Relaxed structures from a DFT study of these cases:
- MoO2Cl2 adsorbed on a full inhibitor layer of aniline (bound by aniline → C6H6N* + H*; 4.5 per nm²) on bare C54-TiSi2(001)
- the reaction MoO2Cl2 → MoO2Cl* + Cl* at a full inhibitor layer of aniline (bound by aniline → C6H6N* + H*; 4.5 per nm²) on bare C54-TiSi2(001)
- the reaction [C6H6N]* + MoO2Cl2 → Cl* + [C6H6N]MoO2Cl* at a full inhibitor layer of aniline (bound by aniline → C6H6N* + H*; 4.5 per nm²) on bare C54-TiSi2(001)
- the reaction MoO2Cl2 → MoOCl2* + O* at a full inhibitor layer of aniline (bound by aniline → C6H6N* + H*; 4.5 per nm²) on bare C54-TiSi2(001)
- MoO2Cl2 adsorbed on a full inhibitor layer of aniline (bound by aniline → C6H6N* + H*; 4.5 per nm²), less one molecule per cell, on bare C54-TiSi2(001)

They can include metastable forms and reference structures, such as a clean host or a free molecule. Learned potentials proposed many of the starting structures, and made any amorphous part.

A slab (C42H49N7Si64Ti32), relaxed in r2SCAN+rVV10 with the first 48 atoms held:
194
Lattice="12.5473 0 0 -1.763 12.492 0 0 0 27.5" pbc="T T F"
Si 4.962 0.254 6
Ti 2.242 0.781 6
Si 12.07 1.307 6
Si 9.447 1.816 6
Ti 6.727 2.342 6
Si 4.008 2.869 6
Si 1.384 3.377 6
Ti 11.212 3.904 6
Si 8.493 4.43 6
Si 5.869 4.939 6
Ti 3.15 5.465 6
Si 0.43 5.992 6
Si 10.354 6.5 6
Ti 7.634 7.027 6
Si 4.915 7.553 6
Si 2.292 8.062 6
Ti -0.428 8.588 6
Si 9.4 9.115 6
Si 6.776 9.623 6
Ti 4.057 10.15 6
Si 1.338 10.676 6
Si -1.286 11.184 6
Ti 8.542 11.711 6
Si 5.822 12.238 6
Ti 0 0 8.127
Si 9.828 0.527 8.127
Si 7.204 1.035 8.127
Ti 4.485 1.562 8.127
Si 1.765 2.088 8.127
Si 11.689 2.596 8.127
Ti 8.97 3.123 8.127
Si 6.25 3.65 8.127
Si 3.627 4.158 8.127
Ti 0.907 4.684 8.127
Si 10.735 5.211 8.127
Si 8.112 5.719 8.127
Ti 5.392 6.246 8.127
Si 2.673 6.773 8.127
Si 0.049 7.281 8.127
Ti 9.877 7.808 8.127
Si 7.158 8.334 8.127
Si 4.534 8.842 8.127
Ti 1.815 9.369 8.127
Si -0.905 9.896 8.127
Si 9.019 10.404 8.127
Ti 6.299 10.931 8.127
Si 3.58 11.457 8.127
Si 0.956 11.965 8.127
Si 5.391 2.585 10.234
Si 4.442 5.213 10.244
Si 3.55 0.538 10.28
Si 0.902 1.066 10.282
Ti 10.747 1.561 10.276
Si 8.062 2.059 10.255
Ti 2.679 3.149 10.337
Si -0.017 3.63 10.325
Si 9.884 4.173 10.273
Ti 7.172 4.677 10.293
Si 1.816 5.761 10.321
Ti -0.867 6.247 10.252
Si 8.972 6.74 10.259
Si 6.304 7.305 10.278
Ti 3.602 7.822 10.269
Si 0.903 8.329 10.283
Si 10.799 8.826 10.281
Ti 8.101 9.378 10.307
Si 5.414 9.84 10.3
Si 2.714 10.436 10.256
Ti 0.027 10.935 10.257
Si 9.885 11.426 10.274
Si 7.199 11.977 10.322
Ti 4.512 12.484 10.263
Si 11.092 0.205 12.34
Si 5.769 1.404 12.282
Si 10.221 2.96 12.345
Si 7.711 3.248 12.304
Si -0.567 4.954 12.345
Si 4.099 6.412 12.308
Si 11.139 7.585 12.33
Si 8.504 7.908 12.286
Si 3.085 9.253 12.32
Si 0.545 9.561 12.331
Si 4.819 11.087 12.313
Si -0.382 12.265 12.349
Si 3.219 1.761 12.366
Ti 5.071 3.899 12.378
Si 6.601 5.981 12.39
Si 7.835 10.713 12.441
Ti 8.435 0.765 12.621
Ti 0.329 2.253 12.619
Si 2.5 4.57 12.551
Ti 9.334 5.441 12.573
Ti 1.297 7.057 12.629
Ti 5.762 8.452 12.632
Ti 10.451 10.13 12.584
Ti 2.245 11.722 12.573
H 0.264 5.532 13.518
H -1.073 11.473 13.524
H 5.531 11.66 13.543
H 11.775 0.919 13.558
H 6.161 4.889 13.593
H 7.292 10.275 13.773
H 2.443 4.276 14.022
N 0.529 2.733 14.512
N 8.903 5.506 14.502
N 9.989 9.841 14.501
N 2.523 11.692 14.5
N 8.777 0.69 14.576
N 1.532 7.267 14.571
N 5.588 8.425 14.598
H 9.708 8.865 14.581
H -0.15 3.485 14.65
H 4.589 5.94 14.748
H 8.339 6.341 14.655
H 2.466 7.64 14.748
H 3.314 12.32 14.669
H 9.647 0.202 14.779
H 5.839 9.374 14.885
H 6.717 2.327 15.032
H 10.365 3.329 15.008
H 11.47 6.764 15.017
H 2.374 0.866 15.058
H 0.197 10.562 15.155
H 10.717 12.334 15.231
C 8.05 0.794 15.747
C 1.217 2.573 15.7
C 8.977 4.817 15.702
C 4.874 6.366 15.702
C 5.379 7.676 15.746
C 2.223 11.056 15.695
C 0.925 7.027 15.791
C 9.874 10.415 15.752
C 2.174 1.559 15.867
C 6.969 1.684 15.869
C 9.815 3.707 15.862
C -0.452 6.769 15.904
C 0.942 10.54 15.942
C 10.294 11.729 16.023
H 4.177 11.387 16.531
H 9.017 8.641 16.633
H 0.23 4.231 16.668
H 7.562 6.1 16.702
C 3.179 11.005 16.722
C 0.964 3.44 16.78
H 4.272 4.626 16.785
C 8.234 5.255 16.814
C 9.353 9.658 16.822
H 7.481 11.833 16.797
C 8.407 0.027 16.873
C 4.695 5.622 16.857
H 2.737 7.322 16.908
C 1.686 7.071 16.971
C 5.674 8.216 17.014
C 2.837 1.415 17.076
C 6.295 1.814 17.073
H 5.482 2.527 17.149
C 9.935 3.082 17.092
C 11.522 6.548 17.148
H 6.048 9.234 17.079
H 3.553 0.612 17.196
H 10.59 2.225 17.188
H 10.46 6.353 17.217
C 0.608 10.078 17.204
C 10.246 12.236 17.313
H -0.394 9.707 17.386
H 12.394 0.741 17.499
C 1.638 3.29 17.981
C 8.358 4.623 18.04
C 2.838 10.533 17.978
C 7.727 0.168 18.072
C 2.578 2.276 18.139
C 5.005 6.163 18.101
C 9.293 10.179 18.104
C 6.665 1.062 18.183
C 9.218 3.54 18.193
C 1.11 6.822 18.203
C 5.488 7.468 18.167
C 1.544 10.093 18.234
C -0.252 6.558 18.305
C 9.748 11.471 18.363
H 1.42 3.974 18.793
H 3.586 10.526 18.763
H 7.774 4.983 18.88
H 8.903 9.565 18.908
H 6.273 12.068 18.927
H 4.855 5.582 19.003
H 6.136 1.175 19.121
H 3.097 2.147 19.082
H 1.732 6.857 19.091
H 5.721 7.913 19.128
H 9.312 3.042 19.15
H 1.268 9.74 19.22
H -0.712 6.371 19.268
H 9.719 11.873 19.367

A slab (C42Cl2H49MoN7O2Si64Ti32), relaxed in r2SCAN+rVV10 with the first 48 atoms held:
199
Lattice="12.5473 0 0 -1.763 12.492 0 0 0 30" pbc="T T F"
Si 4.962 0.254 6
Ti 2.242 0.781 6
Si 12.07 1.307 6
Si 9.447 1.816 6
Ti 6.727 2.342 6
Si 4.008 2.869 6
Si 1.384 3.377 6
Ti 11.212 3.904 6
Si 8.493 4.43 6
Si 5.869 4.939 6
Ti 3.15 5.465 6
Si 0.43 5.992 6
Si 10.354 6.5 6
Ti 7.634 7.027 6
Si 4.915 7.553 6
Si 2.292 8.062 6
Ti -0.428 8.588 6
Si 9.4 9.115 6
Si 6.776 9.623 6
Ti 4.057 10.15 6
Si 1.338 10.676 6
Si -1.286 11.184 6
Ti 8.542 11.711 6
Si 5.822 12.238 6
Ti 0 0 8.127
Si 9.828 0.527 8.127
Si 7.204 1.035 8.127
Ti 4.485 1.562 8.127
Si 1.765 2.088 8.127
Si 11.689 2.596 8.127
Ti 8.97 3.123 8.127
Si 6.25 3.65 8.127
Si 3.627 4.158 8.127
Ti 0.907 4.684 8.127
Si 10.735 5.211 8.127
Si 8.112 5.719 8.127
Ti 5.392 6.246 8.127
Si 2.673 6.773 8.127
Si 0.049 7.281 8.127
Ti 9.877 7.808 8.127
Si 7.158 8.334 8.127
Si 4.534 8.842 8.127
Ti 1.815 9.369 8.127
Si -0.905 9.896 8.127
Si 9.019 10.404 8.127
Ti 6.299 10.931 8.127
Si 3.58 11.457 8.127
Si 0.956 11.965 8.127
Ti 6.271 0.011 10.246
Si 2.728 10.434 10.242
Si 3.574 0.484 10.266
Si 0.904 1.098 10.255
Ti 10.73 1.563 10.276
Si 8.029 2.087 10.262
Si 5.394 2.626 10.318
Ti 2.669 3.134 10.3
Si -0.041 3.62 10.296
Si 9.877 4.183 10.277
Ti 7.181 4.677 10.31
Si 4.453 5.175 10.295
Si 1.866 5.741 10.271
Ti -0.853 6.214 10.327
Si 8.988 6.734 10.263
Si 6.295 7.27 10.273
Ti 3.618 7.815 10.25
Si 0.912 8.31 10.28
Si 10.801 8.835 10.269
Ti 8.095 9.389 10.319
Si 5.406 9.873 10.301
Ti 0.039 10.924 10.256
Si 9.845 11.444 10.255
Si 7.194 11.994 10.334
Si 3.348 1.76 12.297
Si 10.346 3.011 12.321
Si 7.771 3.278 12.34
Si 4.057 6.424 12.286
Si 11.148 7.624 12.312
Si 8.472 7.906 12.282
Si 3.117 9.243 12.291
Si 0.56 9.537 12.324
Si 4.812 11.152 12.283
Si -0.565 12.186 12.258
Si 11.174 0.271 12.374
Si 5.825 1.388 12.355
Si 2.17 4.502 12.413
Si 6.563 5.948 12.438
Si 7.888 10.757 12.445
Si -0.36 4.889 12.508
Ti 5.737 8.472 12.549
Ti 8.47 0.806 12.623
Ti 0.434 2.29 12.563
Ti 9.363 5.487 12.6
Ti 1.428 7.06 12.598
Ti 10.465 10.142 12.582
Ti 2.247 11.664 12.569
Ti 4.837 3.858 12.688
O 2.156 0.828 13.157
H 5.589 11.672 13.502
H 11.798 1.061 13.609
H 3.065 4.096 13.622
H 6.189 4.987 13.649
H -1.048 11.405 13.561
H 7.395 10.41 13.811
H -0.581 5.274 13.962
N 1.758 7.12 14.518
H 2.763 7.32 14.537
N 5.561 8.78 14.476
H 9.673 8.788 14.494
H 5.369 9.781 14.549
N 9.97 9.762 14.476
N 2.604 11.602 14.508
N 8.861 0.636 14.554
N 0.753 2.881 14.592
N 9.154 5.561 14.561
H 0.339 3.807 14.706
H 3.433 12.162 14.711
H 7.647 12.274 14.662
H 8.514 6.33 14.764
H 10.641 3.359 14.878
H 0.239 10.429 15.012
H 2.11 0.593 15.224
H 7.521 2.86 15.192
H 5.685 6.221 15.201
Cl 4.714 3.602 15.32
H 10.481 12.268 15.339
H -0.757 7.051 15.422
C 2.226 10.951 15.673
C 8.453 1.022 15.816
C 1.268 2.532 15.764
C 10.333 3.834 15.804
C 9.53 4.981 15.759
C 1.358 6.912 15.822
C 5.786 8.3 15.751
C 9.887 10.238 15.768
C 0.947 10.397 15.832
C 1.97 1.307 16.016
C 7.76 2.22 16.034
C 5.838 6.925 16.01
C 10.194 11.563 16.112
C 0.002 6.886 16.181
H 9.235 8.339 16.542
H 3.377 6.757 16.561
H 5.945 10.254 16.634
H 0.797 4.442 16.7
H 4.092 11.343 16.661
C 2.326 6.744 16.829
C 5.955 9.188 16.826
C 9.494 9.362 16.799
C 3.111 10.896 16.763
H 7.535 11.778 16.767
C 8.75 0.208 16.924
C 1.177 3.445 16.879
H 11.25 2.342 17.011
C 10.674 3.257 17.014
C 9.086 5.517 16.98
H 8.437 6.384 16.969
Mo 3.794 2.18 17.149
C 0.557 9.874 17.055
H -0.448 9.493 17.17
O 5.058 1.121 17.289
C 7.41 2.593 17.315
C 6.011 6.466 17.303
C 2.16 0.858 17.366
C 10.142 11.969 17.436
H 6.873 3.518 17.47
H 6.005 5.403 17.487
C -0.356 6.714 17.508
H 0.692 12.323 17.541
H 12.143 0.502 17.686
H 11.145 6.724 17.774
C 2.72 10.357 17.975
C 1.955 6.558 18.148
C 6.131 8.719 18.116
C 9.453 9.775 18.117
C 1.432 9.856 18.136
C 8.382 0.59 18.205
C 1.488 3.061 18.157
C 10.245 3.806 18.215
C 9.434 4.936 18.186
C 7.715 1.79 18.409
C 6.151 7.351 18.368
C 9.787 11.085 18.449
C 2.003 1.767 18.454
C 0.608 6.543 18.497
Cl 4.436 3.884 18.701
H 3.423 10.342 18.8
H 2.726 6.421 18.896
H 9.157 9.07 18.886
H 6.251 9.43 18.926
H 1.398 3.789 18.952
H 6.866 12.438 19.042
H 9.061 5.367 19.109
H 1.114 9.445 19.085
H 10.506 3.337 19.156
H 7.412 2.097 19.403
H 6.264 6.972 19.377
H 2.152 1.453 19.477
H 0.307 6.412 19.53
H 9.756 11.419 19.479

A slab (C42Cl2H49MoN7O2Si64Ti32), relaxed in r2SCAN+rVV10 with the first 48 atoms held:
199
Lattice="12.5473 0 0 -1.763 12.492 0 0 0 30" pbc="T T F"
Si 4.962 0.254 6
Ti 2.242 0.781 6
Si 12.07 1.307 6
Si 9.447 1.816 6
Ti 6.727 2.342 6
Si 4.008 2.869 6
Si 1.384 3.377 6
Ti 11.212 3.904 6
Si 8.493 4.43 6
Si 5.869 4.939 6
Ti 3.15 5.465 6
Si 0.43 5.992 6
Si 10.354 6.5 6
Ti 7.634 7.027 6
Si 4.915 7.553 6
Si 2.292 8.062 6
Ti -0.428 8.588 6
Si 9.4 9.115 6
Si 6.776 9.623 6
Ti 4.057 10.15 6
Si 1.338 10.676 6
Si -1.286 11.184 6
Ti 8.542 11.711 6
Si 5.822 12.238 6
Ti 0 0 8.127
Si 9.828 0.527 8.127
Si 7.204 1.035 8.127
Ti 4.485 1.562 8.127
Si 1.765 2.088 8.127
Si 11.689 2.596 8.127
Ti 8.97 3.123 8.127
Si 6.25 3.65 8.127
Si 3.627 4.158 8.127
Ti 0.907 4.684 8.127
Si 10.735 5.211 8.127
Si 8.112 5.719 8.127
Ti 5.392 6.246 8.127
Si 2.673 6.773 8.127
Si 0.049 7.281 8.127
Ti 9.877 7.808 8.127
Si 7.158 8.334 8.127
Si 4.534 8.842 8.127
Ti 1.815 9.369 8.127
Si -0.905 9.896 8.127
Si 9.019 10.404 8.127
Ti 6.299 10.931 8.127
Si 3.58 11.457 8.127
Si 0.956 11.965 8.127
Ti 2.673 3.114 10.248
Si 4.456 5.174 10.232
Ti 8.099 9.381 10.224
Ti 6.273 0.009 10.252
Si 3.551 0.489 10.284
Si 0.916 1.05 10.307
Ti 10.767 1.521 10.303
Si 8.036 2.072 10.265
Si 5.389 2.63 10.261
Si 0.005 3.642 10.28
Si 9.916 4.169 10.27
Ti 7.182 4.707 10.33
Si 1.828 5.735 10.292
Ti -0.878 6.252 10.328
Si 8.977 6.74 10.279
Si 6.307 7.309 10.266
Ti 3.609 7.821 10.294
Si 0.908 8.295 10.287
Si 10.816 8.828 10.284
Si 5.385 9.88 10.273
Si 2.704 10.47 10.284
Ti 0.023 10.918 10.285
Si 9.872 11.419 10.315
Si 7.214 11.978 10.265
Si 8.535 7.998 12.237
Si 3.162 1.754 12.321
Si 10.29 2.954 12.286
Si 7.724 3.296 12.332
Si 4.18 6.378 12.258
Si 3.085 9.262 12.323
Si 0.492 9.475 12.346
Si 7.738 10.685 12.343
Si 4.884 11.146 12.286
Si 5.71 1.272 12.363
Si 2.284 4.413 12.382
Si -0.298 4.92 12.392
Si 6.707 6.117 12.438
Si -0.307 12.284 12.356
Si 11.005 0.15 12.46
Ti 8.39 0.787 12.494
Ti 0.488 2.416 12.631
Ti 4.914 3.801 12.582
Ti 9.469 5.397 12.589
Ti 1.457 7.014 12.646
Si 11.177 7.525 12.586
Ti 5.829 8.617 12.598
Ti 10.402 10.109 12.606
Ti 2.306 11.709 12.818
H 0.143 5.975 13.546
H -1.111 11.637 13.516
H 5.664 11.804 13.46
H 3.228 3.945 13.553
H 7.067 9.968 13.554
H 11.28 0.485 13.902
H 6.852 5.882 13.895
O 5.43 0.735 13.997
N 10.374 6.729 14.139
Mo 6.609 2.344 14.309
H 9.658 7.437 14.279
O 5.328 3.742 14.385
H 9.206 1.981 14.466
N 2.05 7.147 14.531
N 5.343 8.59 14.52
N 9.933 10.002 14.533
N 8.52 1.234 14.573
N 0.632 2.319 14.56
H 3.012 6.809 14.587
H 9.035 9.52 14.575
H 1.879 10.045 14.648
H -0.105 1.605 14.66
N 2.068 11.045 14.659
Cl 8.454 4.284 14.754
H 5.158 9.567 14.756
H 5.266 5.91 14.94
H -0.27 4.917 15.148
H 2.614 4.021 15.271
H -0.193 8.416 15.261
H -0.353 11.196 15.409
C 10.597 6.242 15.473
C 5.559 7.907 15.712
H 3.657 0.99 15.819
C 1.137 2.548 15.833
C 5.539 6.509 15.796
C 1.601 7.362 15.822
C 10.229 10.401 15.827
H 5.399 11.779 15.843
C 8.775 0.707 15.858
C 11.562 5.316 15.854
C 2.358 11.384 15.98
C 2.168 3.466 16.085
H 8.889 7.38 16.128
C 0.403 8.038 16.086
H 10.34 2.137 16.216
C -1.101 11.007 16.171
C 9.684 6.702 16.428
C 6.205 12.215 16.428
C 3.971 0.19 16.478
H 2.921 9.365 16.479
C 9.744 1.336 16.647
H 8.346 9.686 16.602
H 12.366 1.115 16.747
Cl 6.424 2.407 16.707
H 3.305 6.412 16.717
H 5.814 9.712 16.839
C 0.598 1.845 16.924
C 2.366 6.91 16.912
C 5.811 8.632 16.888
C 9.303 10.134 16.855
C 2.779 10.369 16.859
H 5.827 4.782 17.009
C 5.82 5.866 16.993
C 11.633 4.908 17.18
C 2.627 3.666 17.377
C -0.027 8.208 17.39
H -0.131 4.226 17.476
H 3.445 4.355 17.544
C -0.818 11.301 17.496
H -0.973 8.693 17.576
C 9.744 6.271 17.741
H 0.14 11.74 17.742
C 4.217 0.446 17.819
C 6.325 11.929 17.781
C 9.863 1.037 17.993
C 10.731 5.374 18.126
C 6.086 6.596 18.146
C 6.067 7.988 18.087
H 4.113 1.458 18.18
C 1.048 2.068 18.213
C 1.938 7.103 18.212
C 9.597 10.43 18.172
C 3.001 10.632 18.197
H 5.641 11.223 18.236
C 2.061 2.99 18.452
H 9.014 6.64 18.451
C 0.731 7.747 18.459
C 10.815 11.016 18.503
C 9.02 0.096 18.571
H 10.597 1.563 18.593
C 2.832 11.924 18.689
H 3.31 9.823 18.849
H 8.868 10.203 18.941
H 0.611 1.506 19.03
H 2.548 6.738 19.031
H 6.26 8.58 18.976
H 6.298 6.084 19.077
H 10.8 5.038 19.154
H 2.423 3.162 19.459
H 0.379 7.893 19.474
H -1.489 11.232 19.537
H 7.322 12.374 19.631
H 3.01 12.142 19.735

A slab (C36ClH43N6Si64Ti32), relaxed in r2SCAN+rVV10 with the first 48 atoms held:
182
Lattice="12.5473 0 0 -1.763 12.492 0 0 0 30" pbc="T T F"
Si 4.962 0.254 6
Ti 2.242 0.781 6
Si 12.07 1.307 6
Si 9.447 1.816 6
Ti 6.727 2.342 6
Si 4.008 2.869 6
Si 1.384 3.377 6
Ti 11.212 3.904 6
Si 8.493 4.43 6
Si 5.869 4.939 6
Ti 3.15 5.465 6
Si 0.43 5.992 6
Si 10.354 6.5 6
Ti 7.634 7.027 6
Si 4.915 7.553 6
Si 2.292 8.062 6
Ti -0.428 8.588 6
Si 9.4 9.115 6
Si 6.776 9.623 6
Ti 4.057 10.15 6
Si 1.338 10.676 6
Si -1.286 11.184 6
Ti 8.542 11.711 6
Si 5.822 12.238 6
Ti 0 0 8.127
Si 9.828 0.527 8.127
Si 7.204 1.035 8.127
Ti 4.485 1.562 8.127
Si 1.765 2.088 8.127
Si 11.689 2.596 8.127
Ti 8.97 3.123 8.127
Si 6.25 3.65 8.127
Si 3.627 4.158 8.127
Ti 0.907 4.684 8.127
Si 10.735 5.211 8.127
Si 8.112 5.719 8.127
Ti 5.392 6.246 8.127
Si 2.673 6.773 8.127
Si 0.049 7.281 8.127
Ti 9.877 7.808 8.127
Si 7.158 8.334 8.127
Si 4.534 8.842 8.127
Ti 1.815 9.369 8.127
Si -0.905 9.896 8.127
Si 9.019 10.404 8.127
Ti 6.299 10.931 8.127
Si 3.58 11.457 8.127
Si 0.956 11.965 8.127
Si 8.069 2.086 10.228
Si 5.384 2.621 10.24
Si 4.465 5.217 10.213
Si 7.246 11.949 10.237
Si 3.565 0.5 10.279
Si 0.923 1.075 10.303
Ti 10.761 1.53 10.323
Ti 2.707 3.13 10.287
Si 0.001 3.643 10.279
Si 9.917 4.148 10.311
Ti 7.173 4.7 10.337
Si 1.811 5.718 10.306
Ti 11.658 6.254 10.324
Si 8.963 6.73 10.301
Si 6.322 7.298 10.263
Ti 3.593 7.839 10.269
Si 0.895 8.316 10.299
Si 10.805 8.83 10.293
Ti 8.094 9.363 10.256
Si 5.378 9.847 10.266
Si 2.71 10.466 10.262
Ti 0.018 10.92 10.294
Si 9.869 11.43 10.315
Ti 4.524 12.491 10.265
Si 4.081 6.421 12.216
Si 5.744 1.426 12.285
Si 3.218 1.74 12.338
Si 7.648 3.208 12.329
Si 8.611 8.001 12.282
Si 3.098 9.289 12.301
Si 4.95 11.16 12.33
Si -0.339 12.307 12.349
Ti 8.387 0.732 12.354
Si 10.162 2.874 12.358
Ti 4.938 3.927 12.409
Si 2.333 4.427 12.441
Si -0.31 4.912 12.375
Si 6.576 6.022 12.449
Si 0.539 9.517 12.401
Si 7.685 10.682 12.352
Si 10.97 0.154 12.515
Ti 0.51 2.422 12.611
Ti 1.485 7.005 12.635
Si 11.251 7.572 12.584
Ti 5.859 8.623 12.627
Ti 10.411 10.138 12.602
Ti 2.312 11.749 12.634
Ti 9.463 5.418 12.656
H 0.183 5.969 13.488
H -1.17 11.661 13.487
H 5.607 12.028 13.541
H 3.435 4.046 13.646
H 6.038 4.969 13.621
H 7.113 9.921 13.597
H 11.156 0.454 13.978
N 10.577 6.811 14.163
H 9.79 7.432 14.331
N 0.404 2.331 14.544
H 2.917 6.186 14.531
N 2.246 6.95 14.484
N 5.262 8.772 14.528
N 9.95 10.069 14.532
H 11.929 2.324 14.637
H 4.543 9.483 14.642
H 9.074 9.553 14.608
N 2.527 11.764 14.596
H 5.977 1.373 14.698
Cl 8.548 4.631 14.725
H 1.999 10.937 14.891
H 2.995 2.366 15.142
H -0.029 4.988 15.1
H 6.825 6.702 15.169
H 0.468 8.768 15.349
H -0.36 11.351 15.32
C 11.049 6.532 15.492
C 5.761 0.917 15.655
C 3.115 12.319 15.724
C 0.949 2.33 15.812
C -0.514 5.61 15.839
C 2.147 7.474 15.756
C 5.818 8.513 15.766
C 10.209 10.616 15.776
C 2.339 2.374 16.005
C 6.633 7.391 15.983
C 1.176 8.428 16.1
C -1.126 11.253 16.08
H 9.618 7.934 16.265
H 3.763 6.262 16.507
C 10.416 7.245 16.515
H 8.298 10.013 16.578
H 7.063 2.255 16.69
H 4.942 10.248 16.699
C 6.378 1.419 16.791
H 11.59 2.25 16.809
C 3.006 6.998 16.766
C 9.247 10.495 16.797
C 0.118 2.303 16.945
C 5.565 9.372 16.852
C 2.86 11.777 16.997
H 2.192 10.93 17.081
C -0.116 5.493 17.167
C 7.149 7.127 17.243
C 2.869 2.43 17.283
H 3.944 2.464 17.408
H 0.695 4.823 17.41
H 7.767 6.247 17.382
C 1.054 8.848 17.414
C -0.888 11.735 17.356
H 0.051 12.235 17.564
H 0.261 9.538 17.672
C 10.777 7.085 17.84
C 6.124 0.861 18.041
C 2.899 7.454 18.066
C 6.089 9.104 18.103
C 9.502 10.962 18.074
C 3.471 12.287 18.131
C 0.657 2.356 18.218
C -0.739 6.217 18.172
C 6.882 7.977 18.313
C 2.034 2.431 18.399
C 1.918 8.382 18.401
C 10.714 11.582 18.366
H 10.261 7.661 18.6
H 3.583 7.081 18.819
H 8.749 10.837 18.843
H 6.608 1.254 18.926
H 5.867 9.778 18.923
H -0.006 2.347 19.075
H 3.253 11.837 19.093
H -0.413 6.111 19.2
H 7.282 7.762 19.296
H 2.457 2.48 19.395
H 1.813 8.726 19.423
H -1.629 11.954 19.362
